Relaxed crystal structures

NaSc2Ti2O4 (P-3m1), relaxed in r2SCAN:
{"group": "P-3m1", "cell": {"a": 3.084, "c": 12.754}, "sites": [["Na", "1a", 0, 0, 0], ["O", "2d", "1/3", "2/3", 0.1248], ["Sc", "2d", "2/3", "1/3", 0.2131], ["O", "2c", 0, 0, 0.3112], ["Ti", "2d", "1/3", "2/3", 0.4117]]}

Na3Sc4Ti2O8 (R-3m), relaxed in r2SCAN:
{"group": "R-3m", "cell": {"a": 3.117, "c": 70.608}, "sites": [["Na", "3a", 0, 0, 0], ["O", "6c", 0, 0, 0.3559], ["Sc", "6c", 0, 0, 0.7051], ["O", "6c", 0, 0, 0.0542], ["Na", "6c", 0, 0, 0.4102], ["O", "6c", 0, 0, 0.766], ["Sc", "6c", 0, 0, 0.1151], ["O", "6c", 0, 0, 0.466], ["Ti", "6c", 0, 0, 0.8174]]}

Na3Lu4Ti2O8 (R-3m), relaxed in r2SCAN:
{"group": "R-3m", "cell": {"a": 3.253, "c": 71.745}, "sites": [["Na", "3a", 0, 0, 0], ["O", "6c", 0, 0, 0.3554], ["Lu", "6c", 0, 0, 0.7052], ["O", "6c", 0, 0, 0.055], ["Na", "6c", 0, 0, 0.4104], ["O", "6c", 0, 0, 0.7657], ["Lu", "6c", 0, 0, 0.1156], ["O", "6c", 0, 0, 0.4667], ["Ti", "6c", 0, 0, 0.8178]]}

NaSc2Ti2O4 (P-3m1), relaxed in r2SCAN:
{"group": "P-3m1", "cell": {"a": 3.064, "c": 13.105}, "sites": [["Na", "1a", 0, 0, 0], ["O", "2d", "1/3", "2/3", 0.1217], ["Sc", "2d", "2/3", "1/3", 0.2069], ["O", "2c", 0, 0, 0.3073], ["Ti", "2d", "2/3", "1/3", 0.4154]]}
